Relaxed structures from a DFT study of an adlayer of Cp on Si-terminated C54-TiSi2(111)

They can include metastable forms and reference structures, such as a clean host or a free molecule. Learned potentials proposed many of the starting structures, and made any amorphous part.

A slab (C5H5Si48Ti24), relaxed in rev-vdW-DF2 with the first 30 atoms held:
82
Lattice="11.8869 0 0 -3.2621 11.4608 0 0 0 25" pbc="T T F"
Si 0.07 2.651 6
Si 6.014 2.651 6
Si 2.945 6.471 6
Si 8.889 6.471 6
Si -0.123 10.292 6
Si 5.82 10.292 6
Si 3.042 1.896 6.934
Si 8.986 1.896 6.934
Si -0.026 5.716 6.934
Si 5.917 5.716 6.934
Si 2.849 9.536 6.934
Si 8.792 9.536 6.934
Ti 5.072 0.384 7.256
Ti 11.016 0.384 7.256
Ti 2.004 4.204 7.256
Ti 7.947 4.204 7.256
Ti -1.065 8.024 7.256
Ti 4.879 8.024 7.256
Ti -0.968 3.448 8.19
Ti 4.975 3.448 8.19
Ti 1.907 7.269 8.19
Ti 7.85 7.269 8.19
Ti -1.162 11.089 8.19
Ti 4.782 11.089 8.19
Si 1.062 1.936 8.512
Si 7.005 1.936 8.512
Si 3.937 5.757 8.512
Si 9.88 5.757 8.512
Si 0.868 9.577 8.512
Si 6.812 9.577 8.512
Si 9.935 1.204 9.445
Si 3.998 1.218 9.465
Si 0.911 5.029 9.453
Si 6.875 5.029 9.459
Si 3.806 8.841 9.46
Si -2.136 8.85 9.457
Si 2.902 3.463 9.745
Si 8.873 3.454 9.725
Si -0.149 7.277 9.733
Si 5.802 7.268 9.731
Si 2.73 11.087 9.733
Si 8.668 11.087 9.719
Si 5.921 2.711 10.54
Si 2.817 6.502 10.533
Si 8.774 6.524 10.545
Si -0.245 10.342 10.546
Si -0.061 2.718 10.572
Si 5.693 10.332 10.55
Ti 7.955 1.189 11.129
Ti -1.077 5.009 11.11
Ti 4.874 5.004 11.127
Ti 1.8 8.82 11.127
Ti 7.744 8.819 11.123
Ti 1.985 1.201 11.152
Ti 4.95 0.436 11.9
Ti 10.858 0.413 11.872
Ti 7.843 4.247 11.904
Ti -1.21 8.091 11.901
Ti 4.761 8.09 11.892
Ti 1.847 4.222 11.994
Si 3.86 2.739 12.196
Si 9.902 2.761 12.249
Si 0.741 6.571 12.245
Si -2.318 10.384 12.246
Si 6.704 6.553 12.259
Si 3.638 10.384 12.257
Si 6.185 2.574 12.9
Si 9.043 6.414 12.906
Si 3.068 6.497 12.877
Si 5.973 10.235 12.921
Si 0.016 10.255 12.907
Si 0.317 2.338 13.02
H 0.883 4.82 14.688
C 1.36 3.844 14.758
H 3.523 4.324 14.832
C 2.728 3.583 14.892
C 0.638 2.579 15.002
C 2.897 2.208 15.267
C 1.659 1.612 15.36
H 3.856 1.714 15.417
H -0.36 2.568 15.45
H 1.461 0.567 15.594

A slab (C5H5Si48Ti24), relaxed in rev-vdW-DF2 with the first 30 atoms held:
82
Lattice="11.8869 0 0 -3.2621 11.4608 0 0 0 25" pbc="T T F"
Si 0.07 2.651 6
Si 6.014 2.651 6
Si 2.945 6.471 6
Si 8.889 6.471 6
Si -0.123 10.292 6
Si 5.82 10.292 6
Si 3.042 1.896 6.934
Si 8.986 1.896 6.934
Si -0.026 5.716 6.934
Si 5.917 5.716 6.934
Si 2.849 9.536 6.934
Si 8.792 9.536 6.934
Ti 5.072 0.384 7.256
Ti 11.016 0.384 7.256
Ti 2.004 4.204 7.256
Ti 7.947 4.204 7.256
Ti -1.065 8.024 7.256
Ti 4.879 8.024 7.256
Ti -0.968 3.448 8.19
Ti 4.975 3.448 8.19
Ti 1.907 7.269 8.19
Ti 7.85 7.269 8.19
Ti -1.162 11.089 8.19
Ti 4.782 11.089 8.19
Si 1.062 1.936 8.512
Si 7.005 1.936 8.512
Si 3.937 5.757 8.512
Si 9.88 5.757 8.512
Si 0.868 9.577 8.512
Si 6.812 9.577 8.512
Si 9.924 1.237 9.449
Si 6.838 5.042 9.425
Si 3.975 1.208 9.459
Si 0.921 5.035 9.459
Si -2.138 8.86 9.468
Si 3.802 8.853 9.452
Si -0.139 7.282 9.732
Si 5.791 7.29 9.742
Si 2.716 11.076 9.726
Si 8.652 11.095 9.736
Si 2.922 3.468 9.753
Si 8.844 3.5 9.841
Si 5.787 2.624 10.423
Si -0.062 2.708 10.513
Si 8.779 6.534 10.504
Si -0.238 10.359 10.546
Si 2.847 6.518 10.552
Si 5.699 10.346 10.556
Ti 1.969 1.196 11.125
Ti 7.899 1.19 11.102
Ti 1.809 8.824 11.117
Ti 7.735 8.806 11.142
Ti -1.09 5.019 11.178
Ti 4.89 4.962 11.2
Ti 4.924 0.468 11.889
Ti 10.855 0.484 11.899
Ti 1.827 4.289 11.895
Ti 4.738 8.093 11.912
Ti -1.163 8.158 11.883
Si 9.63 2.827 12.196
Si 6.707 6.534 12.246
Si 0.739 6.594 12.272
Si -2.349 10.418 12.258
Si 3.614 10.395 12.257
Si 3.724 2.744 12.361
Si 6.07 2.723 12.709
Si 9.033 6.633 12.846
Si 0.108 2.663 12.872
Si 3.068 6.438 12.917
Si 0.016 10.28 12.911
Si 5.96 10.258 12.918
Ti 7.886 4.366 13.281
H 9.12 2.187 15.078
C 8.605 3.141 15.167
H 10.284 4.622 15.196
C 7.195 3.322 15.268
C 9.217 4.419 15.254
H 6.458 2.527 15.362
C 6.94 4.72 15.397
C 8.19 5.389 15.411
H 5.962 5.187 15.485
H 8.333 6.459 15.549

A slab (C5H5Si48Ti24), relaxed in rev-vdW-DF2 with the first 30 atoms held:
82
Lattice="11.8869 0 0 -3.2621 11.4608 0 0 0 25" pbc="T T F"
Si 0.07 2.651 6
Si 6.014 2.651 6
Si 2.945 6.471 6
Si 8.889 6.471 6
Si -0.123 10.292 6
Si 5.82 10.292 6
Si 3.042 1.896 6.934
Si 8.986 1.896 6.934
Si -0.026 5.716 6.934
Si 5.917 5.716 6.934
Si 2.849 9.536 6.934
Si 8.792 9.536 6.934
Ti 5.072 0.384 7.256
Ti 11.016 0.384 7.256
Ti 2.004 4.204 7.256
Ti 7.947 4.204 7.256
Ti -1.065 8.024 7.256
Ti 4.879 8.024 7.256
Ti -0.968 3.448 8.19
Ti 4.975 3.448 8.19
Ti 1.907 7.269 8.19
Ti 7.85 7.269 8.19
Ti -1.162 11.089 8.19
Ti 4.782 11.089 8.19
Si 1.062 1.936 8.512
Si 7.005 1.936 8.512
Si 3.937 5.757 8.512
Si 9.88 5.757 8.512
Si 0.868 9.577 8.512
Si 6.812 9.577 8.512
Si 9.924 1.238 9.45
Si 6.838 5.042 9.425
Si 3.976 1.208 9.458
Si 0.922 5.034 9.459
Si -2.138 8.86 9.468
Si 3.803 8.853 9.452
Si -0.139 7.281 9.732
Si 5.792 7.29 9.742
Si 2.716 11.077 9.726
Si 8.651 11.095 9.736
Si 2.922 3.467 9.752
Si 8.844 3.5 9.842
Si 5.788 2.624 10.422
Si -0.063 2.708 10.514
Si 8.777 6.534 10.504
Si -0.237 10.359 10.546
Si 2.846 6.518 10.552
Si 5.7 10.347 10.556
Ti 1.969 1.195 11.122
Ti 7.899 1.192 11.105
Ti 1.81 8.824 11.117
Ti 7.735 8.806 11.143
Ti -1.089 5.02 11.177
Ti 4.889 4.962 11.199
Ti 4.925 0.469 11.89
Ti 10.855 0.484 11.9
Ti 1.827 4.288 11.895
Ti 4.739 8.092 11.912
Ti -1.163 8.157 11.883
Si 9.636 2.829 12.197
Si 6.71 6.533 12.249
Si 0.741 6.594 12.273
Si -2.347 10.417 12.257
Si 3.615 10.394 12.257
Si 3.72 2.742 12.36
Si 6.065 2.73 12.707
Si 9.038 6.627 12.848
Si 0.117 2.655 12.872
Si 3.07 6.437 12.917
Si 0.017 10.279 12.911
Si 5.961 10.256 12.919
Ti 7.887 4.367 13.283
H 8.632 1.984 15.091
C 8.343 3.027 15.193
C 9.225 4.136 15.247
H 10.31 4.095 15.184
C 7.008 3.52 15.294
H 6.111 2.914 15.398
C 7.07 4.94 15.387
C 8.443 5.315 15.379
H 6.221 5.612 15.484
H 8.828 6.321 15.53

A slab (C5H5Si48Ti24), relaxed in rev-vdW-DF2 with the first 30 atoms held:
82
Lattice="11.8869 0 0 -3.2621 11.4608 0 0 0 25" pbc="T T F"
Si 0.07 2.651 6
Si 6.014 2.651 6
Si 2.945 6.471 6
Si 8.889 6.471 6
Si -0.123 10.292 6
Si 5.82 10.292 6
Si 3.042 1.896 6.934
Si 8.986 1.896 6.934
Si -0.026 5.716 6.934
Si 5.917 5.716 6.934
Si 2.849 9.536 6.934
Si 8.792 9.536 6.934
Ti 5.072 0.384 7.256
Ti 11.016 0.384 7.256
Ti 2.004 4.204 7.256
Ti 7.947 4.204 7.256
Ti -1.065 8.024 7.256
Ti 4.879 8.024 7.256
Ti -0.968 3.448 8.19
Ti 4.975 3.448 8.19
Ti 1.907 7.269 8.19
Ti 7.85 7.269 8.19
Ti -1.162 11.089 8.19
Ti 4.782 11.089 8.19
Si 1.062 1.936 8.512
Si 7.005 1.936 8.512
Si 3.937 5.757 8.512
Si 9.88 5.757 8.512
Si 0.868 9.577 8.512
Si 6.812 9.577 8.512
Si 4.002 1.209 9.461
Si 9.939 1.216 9.46
Si 0.93 5.032 9.462
Si 6.867 5.039 9.455
Si -2.148 8.846 9.453
Si 3.805 8.851 9.457
Si 2.925 3.454 9.738
Si 8.857 3.464 9.741
Si -0.147 7.271 9.732
Si 5.801 7.277 9.727
Si 2.73 11.09 9.733
Si 8.67 11.092 9.735
Si -0.039 2.716 10.548
Si 5.902 2.714 10.518
Si 2.833 6.518 10.542
Si -0.244 10.337 10.54
Si 5.706 10.342 10.546
Si 8.745 6.523 10.562
Ti 1.995 1.181 11.127
Ti 7.936 1.179 11.141
Ti -1.079 5.023 11.149
Ti 4.881 5.013 11.138
Ti 1.805 8.819 11.121
Ti 7.746 8.826 11.115
Ti 4.926 0.432 11.9
Ti 10.882 0.441 11.906
Ti 1.86 4.266 11.901
Ti -1.221 8.067 11.889
Ti 4.755 8.07 11.898
Ti 7.826 4.276 11.955
Si 9.789 2.742 12.205
Si 3.805 2.748 12.269
Si 0.749 6.571 12.271
Si 6.793 6.587 12.283
Si -2.32 10.377 12.264
Si 3.629 10.372 12.25
Si 0.227 2.58 12.912
Si 6.134 2.575 12.852
Si 3.086 6.422 12.902
Si 0.012 10.22 12.9
Si 5.964 10.238 12.906
Si 9.09 6.388 13.057
H 9.292 3.873 15.004
C 8.629 4.731 15.095
C 9.067 6.13 15.085
C 7.259 4.71 15.323
H 6.641 3.819 15.401
H -1.819 6.422 15.417
C 7.88 6.912 15.413
C 6.8 6.055 15.506
H 7.857 7.997 15.496
H 5.765 6.349 15.678

A slab (C5H5Si48Ti24), relaxed in rev-vdW-DF2 with the first 30 atoms held:
82
Lattice="11.8869 0 0 -3.2621 11.4608 0 0 0 25" pbc="T T F"
Si 0.07 2.651 6
Si 6.014 2.651 6
Si 2.945 6.471 6
Si 8.889 6.471 6
Si -0.123 10.292 6
Si 5.82 10.292 6
Si 3.042 1.896 6.934
Si 8.986 1.896 6.934
Si -0.026 5.716 6.934
Si 5.917 5.716 6.934
Si 2.849 9.536 6.934
Si 8.792 9.536 6.934
Ti 5.072 0.384 7.256
Ti 11.016 0.384 7.256
Ti 2.004 4.204 7.256
Ti 7.947 4.204 7.256
Ti -1.065 8.024 7.256
Ti 4.879 8.024 7.256
Ti -0.968 3.448 8.19
Ti 4.975 3.448 8.19
Ti 1.907 7.269 8.19
Ti 7.85 7.269 8.19
Ti -1.162 11.089 8.19
Ti 4.782 11.089 8.19
Si 1.062 1.936 8.512
Si 7.005 1.936 8.512
Si 3.937 5.757 8.512
Si 9.88 5.757 8.512
Si 0.868 9.577 8.512
Si 6.812 9.577 8.512
Si 3.999 1.21 9.457
Si 9.933 1.205 9.453
Si 0.933 5.029 9.461
Si 6.871 5.036 9.46
Si -2.138 8.852 9.461
Si 3.799 8.859 9.455
Si 2.923 3.449 9.733
Si 8.864 3.452 9.734
Si -0.143 7.274 9.738
Si 5.788 7.284 9.74
Si 2.733 11.097 9.727
Si 8.672 11.091 9.732
Si -0.05 2.696 10.541
Si 5.899 2.701 10.546
Si 2.833 6.535 10.518
Si 8.78 6.536 10.548
Si -0.235 10.339 10.542
Si 5.677 10.344 10.563
Ti 1.999 1.178 11.121
Ti 7.94 1.186 11.114
Ti -1.073 5.001 11.127
Ti 4.867 4.999 11.14
Ti 1.813 8.833 11.139
Ti 7.739 8.843 11.146
Ti 4.951 0.428 11.899
Ti 10.859 0.425 11.889
Ti 1.858 4.251 11.9
Ti 7.814 4.261 11.906
Ti -1.208 8.086 11.9
Ti 4.758 8.095 11.956
Si 3.823 2.73 12.25
Si 6.722 6.561 12.201
Si 9.761 2.736 12.264
Si 0.736 6.567 12.269
Si -2.32 10.39 12.271
Si 3.729 10.408 12.284
Si 0.206 2.578 12.9
Si 6.158 2.598 12.906
Si 3.065 6.393 12.852
Si 9.046 6.399 12.911
Si 0.018 10.242 12.902
Si 6.028 10.201 13.057
H 6.207 7.652 14.982
C 5.558 8.52 15.081
C 6.018 9.912 15.082
C 4.19 8.519 15.32
H 3.557 7.637 15.394
H 7.026 10.185 15.407
C 4.846 10.709 15.427
H 8.103 0.333 15.521
C 3.753 9.869 15.519
H 2.725 10.177 15.7

A slab (C10H10Si48Ti24), relaxed in rev-vdW-DF2 with the first 30 atoms held:
92
Lattice="11.8869 0 0 -3.2621 11.4608 0 0 0 25" pbc="T T F"
Si 0.07 2.651 6
Si 6.014 2.651 6
Si 2.945 6.471 6
Si 8.889 6.471 6
Si -0.123 10.292 6
Si 5.82 10.292 6
Si 3.042 1.896 6.934
Si 8.986 1.896 6.934
Si -0.026 5.716 6.934
Si 5.917 5.716 6.934
Si 2.849 9.536 6.934
Si 8.792 9.536 6.934
Ti 5.072 0.384 7.256
Ti 11.016 0.384 7.256
Ti 2.004 4.204 7.256
Ti 7.947 4.204 7.256
Ti -1.065 8.024 7.256
Ti 4.879 8.024 7.256
Ti -0.968 3.448 8.19
Ti 4.975 3.448 8.19
Ti 1.907 7.269 8.19
Ti 7.85 7.269 8.19
Ti -1.162 11.089 8.19
Ti 4.782 11.089 8.19
Si 1.062 1.936 8.512
Si 7.005 1.936 8.512
Si 3.937 5.757 8.512
Si 9.88 5.757 8.512
Si 0.868 9.577 8.512
Si 6.812 9.577 8.512
Si 3.988 1.211 9.451
Si 9.931 1.211 9.451
Si 0.916 5.027 9.455
Si 6.859 5.027 9.455
Si -2.133 8.842 9.46
Si 3.81 8.842 9.46
Si 2.916 3.464 9.74
Si 8.86 3.464 9.74
Si -0.142 7.273 9.731
Si 5.802 7.273 9.731
Si 2.728 11.083 9.72
Si 8.671 11.083 9.72
Si 2.825 6.509 10.539
Si 8.768 6.509 10.539
Si -0.039 2.72 10.564
Si 5.904 2.72 10.564
Si -0.251 10.335 10.557
Si 5.693 10.335 10.557
Ti -1.069 5.005 11.119
Ti 4.874 5.005 11.119
Ti 1.803 8.821 11.125
Ti 7.747 8.821 11.125
Ti 2.003 1.206 11.158
Ti 7.946 1.206 11.158
Ti 4.94 0.412 11.871
Ti 10.884 0.412 11.871
Ti -1.181 8.096 11.897
Ti 4.763 8.096 11.897
Ti 1.891 4.211 11.991
Ti 7.834 4.211 11.992
Si 3.981 2.746 12.208
Si 9.924 2.746 12.207
Si 0.763 6.556 12.243
Si 6.707 6.556 12.243
Si -2.299 10.383 12.249
Si 3.645 10.383 12.249
Si 3.099 6.476 12.885
Si 9.043 6.476 12.886
Si 0.035 10.256 12.926
Si 5.979 10.256 12.926
Si 0.321 2.369 13.021
Si 6.265 2.367 13.021
H 1.077 4.874 14.727
H 7.023 4.872 14.732
C 1.469 3.862 14.808
C 7.414 3.859 14.81
H 3.655 4.163 14.893
H 9.601 4.161 14.893
C 0.64 2.662 15.012
C 6.586 2.659 15.012
C 2.805 3.486 14.954
C 8.75 3.483 14.954
C 2.853 2.093 15.296
C 8.799 2.09 15.293
H 3.756 1.501 15.434
H 9.703 1.497 15.428
C 1.566 1.604 15.367
C 7.512 1.6 15.364
H -0.357 2.734 15.456
H 5.59 2.73 15.457
H 1.278 0.574 15.573
H 7.225 0.569 15.568

A slab (C10H10Si48Ti24), relaxed in rev-vdW-DF2 with the first 30 atoms held:
92
Lattice="11.8869 0 0 -3.2621 11.4608 0 0 0 25" pbc="T T F"
Si 0.07 2.651 6
Si 6.014 2.651 6
Si 2.945 6.471 6
Si 8.889 6.471 6
Si -0.123 10.292 6
Si 5.82 10.292 6
Si 3.042 1.896 6.934
Si 8.986 1.896 6.934
Si -0.026 5.716 6.934
Si 5.917 5.716 6.934
Si 2.849 9.536 6.934
Si 8.792 9.536 6.934
Ti 5.072 0.384 7.256
Ti 11.016 0.384 7.256
Ti 2.004 4.204 7.256
Ti 7.947 4.204 7.256
Ti -1.065 8.024 7.256
Ti 4.879 8.024 7.256
Ti -0.968 3.448 8.19
Ti 4.975 3.448 8.19
Ti 1.907 7.269 8.19
Ti 7.85 7.269 8.19
Ti -1.162 11.089 8.19
Ti 4.782 11.089 8.19
Si 1.062 1.936 8.512
Si 7.005 1.936 8.512
Si 3.937 5.757 8.512
Si 9.88 5.757 8.512
Si 0.868 9.577 8.512
Si 6.812 9.577 8.512
Si 9.931 1.211 9.445
Si 4.002 1.215 9.467
Si 0.913 5.032 9.455
Si 6.87 5.039 9.452
Si -2.142 8.845 9.452
Si 3.807 8.841 9.459
Si 2.908 3.466 9.745
Si 8.866 3.47 9.742
Si -0.146 7.277 9.734
Si 5.807 7.275 9.723
Si 2.732 11.083 9.731
Si 8.667 11.085 9.714
Si 5.935 2.734 10.523
Si 2.824 6.5 10.537
Si -0.05 2.726 10.568
Si 8.752 6.531 10.569
Si -0.248 10.335 10.551
Si 5.695 10.331 10.556
Ti 7.956 1.18 11.136
Ti -1.077 5.019 11.125
Ti 4.888 5.015 11.14
Ti 1.806 8.817 11.123
Ti 7.743 8.827 11.097
Ti 1.987 1.196 11.152
Ti 4.943 0.407 11.899
Ti 10.869 0.407 11.872
Ti -1.226 8.063 11.9
Ti 4.788 8.071 11.892
Ti 1.854 4.224 11.99
Ti 7.855 4.245 11.993
Si 3.856 2.732 12.192
Si 9.928 2.749 12.207
Si -2.313 10.369 12.243
Si 3.654 10.364 12.246
Si 0.751 6.571 12.256
Si 6.827 6.581 12.281
Si 6.165 2.505 12.855
Si 3.083 6.494 12.883
Si 0.015 10.218 12.914
Si 5.989 10.229 12.927
Si 0.328 2.331 13.018
Si 9.143 6.335 13.049
H 8.666 3.473 14.74
H 0.872 4.825 14.69
C 1.352 3.852 14.778
C 2.721 3.604 14.918
H 3.507 4.354 14.852
C 8.308 4.486 14.921
C 0.64 2.579 15.007
C 9.156 5.672 15.027
H 6.136 4.215 15.237
C 7.008 4.867 15.243
C 2.902 2.229 15.285
H 10.226 5.615 15.251
C 1.668 1.62 15.367
H 3.864 1.741 15.436
H -0.359 2.554 15.453
C 8.299 6.732 15.522
H 1.48 0.572 15.593
C 7 6.251 15.591
H 8.625 7.752 15.718
H 6.117 6.833 15.85

A slab (C10H10Si48Ti24), relaxed in rev-vdW-DF2 with the first 30 atoms held:
92
Lattice="11.8869 0 0 -3.2621 11.4608 0 0 0 25" pbc="T T F"
Si 0.07 2.651 6
Si 6.014 2.651 6
Si 2.945 6.471 6
Si 8.889 6.471 6
Si -0.123 10.292 6
Si 5.82 10.292 6
Si 3.042 1.896 6.934
Si 8.986 1.896 6.934
Si -0.026 5.716 6.934
Si 5.917 5.716 6.934
Si 2.849 9.536 6.934
Si 8.792 9.536 6.934
Ti 5.072 0.384 7.256
Ti 11.016 0.384 7.256
Ti 2.004 4.204 7.256
Ti 7.947 4.204 7.256
Ti -1.065 8.024 7.256
Ti 4.879 8.024 7.256
Ti -0.968 3.448 8.19
Ti 4.975 3.448 8.19
Ti 1.907 7.269 8.19
Ti 7.85 7.269 8.19
Ti -1.162 11.089 8.19
Ti 4.782 11.089 8.19
Si 1.062 1.936 8.512
Si 7.005 1.936 8.512
Si 3.937 5.757 8.512
Si 9.88 5.757 8.512
Si 0.868 9.577 8.512
Si 6.812 9.577 8.512
Si 9.925 1.201 9.439
Si 3.999 1.218 9.465
Si 0.915 5.025 9.457
Si 6.874 5.034 9.46
Si 3.803 8.849 9.459
Si -2.135 8.851 9.462
Si 2.907 3.461 9.745
Si 8.872 3.457 9.725
Si -0.145 7.277 9.737
Si 5.797 7.278 9.734
Si 2.737 11.092 9.729
Si 8.672 11.086 9.719
Si 5.927 2.71 10.549
Si 2.821 6.514 10.513
Si -0.24 10.338 10.549
Si -0.064 2.712 10.568
Si 8.78 6.537 10.556
Si 5.67 10.334 10.565
Ti 7.96 1.19 11.123
Ti -1.075 5.005 11.111
Ti 4.874 4.999 11.137
Ti 1.811 8.828 11.14
Ti 1.991 1.198 11.151
Ti 7.739 8.84 11.151
Ti 4.972 0.421 11.899
Ti 10.842 0.389 11.859
Ti 7.852 4.242 11.91
Ti -1.206 8.088 11.904
Ti 4.783 8.097 11.928
Ti 1.849 4.205 11.99
Si 3.871 2.723 12.196
Si 6.735 6.543 12.212
Si 9.908 2.746 12.251
Si 0.74 6.564 12.254
Si -2.313 10.385 12.258
Si 3.735 10.396 12.288
Si 3.064 6.469 12.839
Si 6.199 2.563 12.911
Si 9.067 6.391 12.921
Si 0.023 10.256 12.91
Si 0.314 2.324 13.014
Si 6.026 10.197 13.08
H 0.873 4.795 14.702
C 1.353 3.821 14.776
H 3.516 4.302 14.844
C 2.721 3.562 14.908
C 0.633 2.553 15.005
H 6.408 7.769 15.083
C 6.032 10.006 15.114
C 5.692 8.583 15.183
C 2.893 2.184 15.269
C 1.655 1.584 15.356
H 3.853 1.69 15.414
C 4.332 8.475 15.428
H 7.012 10.376 15.429
C 4.795 10.717 15.428
H 7.96 0.34 15.469
H -0.366 2.538 15.452
H 3.775 7.546 15.524
H 1.462 0.536 15.58
C 3.782 9.791 15.571
H 2.729 10.017 15.739

A slab (C15H15Si48Ti24), relaxed in rev-vdW-DF2 with the first 30 atoms held:
102
Lattice="11.8869 0 0 -3.2621 11.4608 0 0 0 25" pbc="T T F"
Si 0.07 2.651 6
Si 6.014 2.651 6
Si 2.945 6.471 6
Si 8.889 6.471 6
Si -0.123 10.292 6
Si 5.82 10.292 6
Si 3.042 1.896 6.934
Si 8.986 1.896 6.934
Si -0.026 5.716 6.934
Si 5.917 5.716 6.934
Si 2.849 9.536 6.934
Si 8.792 9.536 6.934
Ti 5.072 0.384 7.256
Ti 11.016 0.384 7.256
Ti 2.004 4.204 7.256
Ti 7.947 4.204 7.256
Ti -1.065 8.024 7.256
Ti 4.879 8.024 7.256
Ti -0.968 3.448 8.19
Ti 4.975 3.448 8.19
Ti 1.907 7.269 8.19
Ti 7.85 7.269 8.19
Ti -1.162 11.089 8.19
Ti 4.782 11.089 8.19
Si 1.062 1.936 8.512
Si 7.005 1.936 8.512
Si 3.937 5.757 8.512
Si 9.88 5.757 8.512
Si 0.868 9.577 8.512
Si 6.812 9.577 8.512
Si 3.977 1.212 9.448
Si 9.931 1.209 9.451
Si 0.913 5.035 9.456
Si 6.865 5.023 9.46
Si 3.81 8.847 9.464
Si -2.137 8.853 9.46
Si 2.916 3.47 9.743
Si 8.861 3.461 9.739
Si -0.147 7.287 9.739
Si 5.806 7.274 9.732
Si 2.731 11.086 9.723
Si 8.678 11.091 9.715
Si 2.836 6.529 10.539
Si 8.777 6.522 10.523
Si -0.034 2.718 10.562
Si 5.898 2.71 10.565
Si 5.699 10.33 10.557
Si -0.265 10.351 10.572
Ti -1.07 4.995 11.132
Ti 4.873 5.001 11.111
Ti 7.755 8.827 11.142
Ti 2.006 1.214 11.161
Ti 7.95 1.199 11.158
Ti 1.791 8.837 11.162
Ti 4.909 0.385 11.864
Ti 10.914 0.397 11.877
Ti 4.768 8.1 11.892
Ti 1.912 4.214 11.998
Ti 7.82 4.184 11.987
Ti -1.162 8.091 11.952
Si 3.996 2.738 12.215
Si 9.918 2.727 12.203
Si 0.797 6.539 12.193
Si 6.693 6.545 12.245
Si -2.174 10.406 12.24
Si 3.641 10.386 12.267
Si 9.02 6.427 12.855
Si 3.131 6.462 12.885
Si 5.977 10.267 12.926
Si 6.269 2.328 13.025
Si 0.315 2.393 13.014
Si 0.147 10.138 13.094
H 6.951 4.813 14.749
H 1.148 4.919 14.676
C 7.372 3.812 14.83
C 1.5 3.897 14.795
H 3.695 4.122 14.904
H 9.549 4.176 14.892
C 6.581 2.586 15.026
C 0.626 2.734 15.007
C 2.818 3.48 14.973
C 8.719 3.474 14.96
H -1.924 8.654 14.962
C -0.846 8.561 15.084
C 0.101 9.688 15.08
C 2.812 2.094 15.345
C 8.813 2.081 15.289
C -0.136 7.399 15.318
H 9.734 1.515 15.413
C 7.542 1.552 15.363
C 1.506 1.652 15.403
H -0.375 2.85 15.431
H -0.563 6.397 15.355
C 1.395 9.097 15.426
H 3.697 1.482 15.511
H 5.585 2.622 15.474
C 1.246 7.736 15.54
H 2.325 9.656 15.519
H -0.194 10.645 15.526
H 7.288 0.512 15.563
H 1.171 0.641 15.632
H 2.042 7.025 15.757

A slab (C15H15Si48Ti24), relaxed in rev-vdW-DF2 with the first 30 atoms held:
102
Lattice="11.8869 0 0 -3.2621 11.4608 0 0 0 25" pbc="T T F"
Si 0.07 2.651 6
Si 6.014 2.651 6
Si 2.945 6.471 6
Si 8.889 6.471 6
Si -0.123 10.292 6
Si 5.82 10.292 6
Si 3.042 1.896 6.934
Si 8.986 1.896 6.934
Si -0.026 5.716 6.934
Si 5.917 5.716 6.934
Si 2.849 9.536 6.934
Si 8.792 9.536 6.934
Ti 5.072 0.384 7.256
Ti 11.016 0.384 7.256
Ti 2.004 4.204 7.256
Ti 7.947 4.204 7.256
Ti -1.065 8.024 7.256
Ti 4.879 8.024 7.256
Ti -0.968 3.448 8.19
Ti 4.975 3.448 8.19
Ti 1.907 7.269 8.19
Ti 7.85 7.269 8.19
Ti -1.162 11.089 8.19
Ti 4.782 11.089 8.19
Si 1.062 1.936 8.512
Si 7.005 1.936 8.512
Si 3.937 5.757 8.512
Si 9.88 5.757 8.512
Si 0.868 9.577 8.512
Si 6.812 9.577 8.512
Si 9.926 1.208 9.438
Si 3.998 1.217 9.464
Si 0.919 5.031 9.46
Si 6.866 5.043 9.454
Si -2.145 8.845 9.46
Si 3.804 8.849 9.459
Si 2.912 3.464 9.744
Si 8.863 3.467 9.726
Si -0.145 7.278 9.738
Si 5.806 7.287 9.749
Si 2.735 11.09 9.724
Si 8.675 11.086 9.718
Si 5.931 2.723 10.528
Si 2.836 6.52 10.517
Si -0.045 2.722 10.563
Si 8.752 6.534 10.583
Si -0.247 10.331 10.553
Si 5.678 10.341 10.563
Ti 7.958 1.188 11.122
Ti -1.075 5.017 11.128
Ti 1.815 8.828 11.135
Ti 7.738 8.841 11.14
Ti 1.995 1.195 11.154
Ti 4.891 5.006 11.151
Ti 4.963 0.403 11.896
Ti 10.857 0.387 11.86
Ti -1.227 8.06 11.904
Ti 1.85 4.205 11.981
Ti 7.871 4.237 11.956
Ti 4.804 8.086 11.965
Si 3.865 2.722 12.194
Si 9.936 2.733 12.184
Si 0.745 6.566 12.263
Si 6.853 6.558 12.286
Si -2.305 10.373 12.261
Si 3.748 10.396 12.257
Si 3.072 6.439 12.841
Si 6.177 2.538 12.868
Si 0.027 10.223 12.916
Si 0.322 2.326 13.019
Si 9.153 6.316 13.097
Si 6.039 10.21 13.064
H 0.917 4.795 14.734
H 9.543 3.585 14.764
C 1.388 3.817 14.812
C 2.752 3.549 14.935
H 3.551 4.286 14.87
H 5.587 7.547 14.868
C 0.66 2.55 15.016
C 8.893 4.414 15.035
C 5.178 8.541 15.037
C 9.304 5.822 15.083
C 5.972 9.77 15.079
C 1.678 1.568 15.349
C 2.918 2.163 15.272
H -1.553 6.101 15.334
H 3.009 8.193 15.275
C 3.855 8.878 15.287
H 3.875 1.662 15.405
H 7.028 9.778 15.367
H -0.331 2.532 15.48
H 6.993 3.414 15.543
C 7.58 4.328 15.466
C 3.774 10.283 15.539
C 5.046 10.823 15.467
H 8.579 0.41 15.599
H 1.477 0.518 15.554
C 8.168 6.53 15.67
H 2.856 10.835 15.736
C 7.136 5.635 15.854
H 8.147 7.599 15.873
H 6.144 5.87 16.238
